Relaxed point defects in Sn2SSe (P21/m)

Each is one defect in a periodic cell, named by the atoms that it adds and removes. Nearby atoms may have rearranged, and its site needn't be the most stable one. Unless it was free, the lattice is the bulk crystal's, which may come from another functional.

One interstitial H atom (HS12Se12Sn24, charge +1), loosely relaxed in r2SCAN+rVV10:
49
Lattice="0.0368 -4.0394 -9.0725 0 -12.1181 0 -11.2891 0 -4.5476" pbc="T T T"
Sn -10.008 -15.201 -12.883
Sn -9.932 -11.139 -12.945
Sn -9.936 -7.116 -12.94
S -9.714 -13.186 -11.18
S -9.694 -9.17 -11.194
S -9.701 -5.139 -11.193
Sn -7.06 -9.156 -10.867
Sn -7.106 -13.236 -10.84
Sn -7.091 -5.155 -10.819
Se -3.988 -13.056 -9.261
Se -4.007 -8.986 -9.271
Se -3.97 -4.955 -9.257
Se -7.145 -11.234 -8.922
Se -7.241 -7.2 -8.911
Se -7.235 -3.163 -8.901
Sn -9.788 -11.16 -8.453
Sn -9.996 -7.124 -8.38
Sn -9.981 -3.076 -8.377
Sn -4.209 -6.985 -7.358
Sn -4.15 -11.054 -7.342
Sn -4.149 -2.984 -7.321
S -1.527 -11.073 -7.015
S -1.562 -7.028 -6.966
S -1.511 -2.991 -6.957
S -9.677 -13.18 -6.676
S -9.69 -9.197 -6.687
S -9.716 -5.132 -6.66
Sn -7.064 -13.262 -6.307
Sn -7.081 -9.149 -6.294
Sn -7.098 -5.147 -6.302
Sn -1.24 -13.117 -5.265
Sn -1.264 -9.069 -5.294
Sn -1.269 -5.055 -5.206
Se -4.007 -13.059 -4.781
Se -4.022 -8.962 -4.775
Se -4.008 -4.958 -4.703
Se -7.256 -11.246 -4.389
Se -7.237 -7.193 -4.354
Se -7.238 -3.165 -4.362
Sn -4.565 -11.036 -3.055
H -0.676 -11.083 -2.969
Sn -4.164 -7.01 -2.775
Sn -4.157 -2.965 -2.779
S -1.543 -7.041 -2.384
S -1.539 -2.988 -2.385
S -1.793 -11.092 -2.191
Sn -1.285 -5.045 -0.665
Sn -1.296 -8.964 -0.558
Sn -1.279 -1.129 -0.559

One interstitial H atom (HS12Se12Sn24, charge -1), relaxed in r2SCAN+rVV10:
49
Lattice="0.0368 -4.0394 -9.0725 0 -12.1181 0 -11.2891 0 -4.5476" pbc="T T T"
Sn -9.926 -14.923 -12.991
Sn -9.923 -11.382 -12.921
Sn -9.944 -7.09 -12.839
S -9.651 -9.078 -11.105
S -9.642 -5.158 -11.139
S -9.692 -13.245 -10.909
Sn -7.072 -9.129 -10.882
Sn -7.074 -5.116 -10.876
Sn -7.064 -13.24 -10.815
Se -3.945 -13.018 -9.224
Se -3.945 -8.989 -9.205
Se -3.938 -4.927 -9.234
Se -7.18 -11.2 -8.948
Se -7.166 -7.157 -8.91
Se -7.193 -3.171 -8.87
Sn -9.942 -11.152 -8.627
Sn -9.94 -7.059 -8.619
Sn -9.96 -3.071 -8.434
Sn -4.138 -11.035 -7.277
Sn -4.126 -6.977 -7.305
Sn -4.129 -2.958 -7.294
S -9.715 -9.15 -6.986
S -1.542 -11.072 -6.88
S -1.512 -6.999 -6.92
S -1.534 -2.967 -6.908
S -9.723 -13.157 -6.762
S -9.711 -5.154 -6.706
Sn -7.147 -9.147 -6.38
Sn -7.135 -13.198 -6.332
Sn -7.132 -5.139 -6.309
Sn -1.275 -9.064 -5.169
Sn -1.236 -5.008 -5.19
Sn -1.294 -13.119 -5.143
Se -4.037 -13.031 -4.664
Se -4.018 -8.968 -4.695
Se -4.002 -4.937 -4.673
H -9.562 -9.098 -4.53
Se -7.255 -11.197 -4.409
Se -7.237 -7.202 -4.369
Se -7.248 -3.125 -4.39
Sn -4.171 -11.032 -2.751
Sn -4.167 -6.982 -2.743
Sn -4.147 -2.968 -2.721
S -1.558 -11.048 -2.458
S -1.557 -6.995 -2.432
S -1.53 -2.984 -2.37
Sn -1.244 -9.047 -0.782
Sn -1.198 -5.037 -0.652
Sn -1.19 -0.959 -0.68

One interstitial H atom (HS12Se12Sn24, atomic moments summing to 0.6 μB), relaxed in r2SCAN+rVV10:
49
Lattice="0.0368 -4.0394 -9.0725 0 -12.1181 0 -11.2891 0 -4.5476" pbc="T T T"
Sn -9.866 -15.226 -12.88
Sn -9.909 -11.162 -12.937
Sn -9.913 -7.097 -12.904
S -9.631 -13.217 -11.198
S -9.639 -9.167 -11.214
S -9.63 -5.181 -11.1
Sn -7.011 -13.209 -10.832
Sn -7.017 -9.167 -10.843
Sn -7.015 -5.125 -10.832
Se -3.934 -8.956 -9.258
Se -3.97 -13.016 -9.214
Se -3.936 -4.902 -9.241
H 0.031 -14.023 -8.999
Se -7.178 -11.222 -8.906
Se -7.153 -7.182 -8.907
Se -7.188 -3.135 -8.904
Sn -9.93 -11.115 -8.406
Sn -9.906 -7.081 -8.446
Sn -9.939 -3.038 -8.412
Sn -4.074 -11.003 -7.295
Sn -4.082 -6.968 -7.325
Sn -4.114 -2.944 -7.278
S -1.46 -11.045 -6.954
S -1.466 -6.98 -6.937
S -1.516 -2.97 -6.89
S -9.675 -13.166 -6.673
S -9.639 -9.123 -6.703
S -9.668 -5.101 -6.695
Sn -7.059 -13.196 -6.315
Sn -7.029 -9.144 -6.328
Sn -7.054 -5.114 -6.298
Sn -1.203 -13.091 -5.207
Sn -1.188 -9.047 -5.225
Sn -1.219 -5.011 -5.168
Se -3.956 -12.982 -4.708
Se -3.948 -8.948 -4.727
Se -3.983 -4.897 -4.714
Se -7.167 -11.188 -4.395
Se -7.2 -7.176 -4.379
Se -7.202 -3.13 -4.362
Sn -4.14 -10.992 -2.797
Sn -4.148 -6.949 -2.81
Sn -4.125 -2.919 -2.765
S -1.521 -6.877 -2.557
S -1.502 -10.974 -2.415
S -1.502 -2.911 -2.404
Sn -1.322 -8.938 -0.799
Sn -1.223 -4.98 -0.724
Sn -1.229 -0.92 -0.673
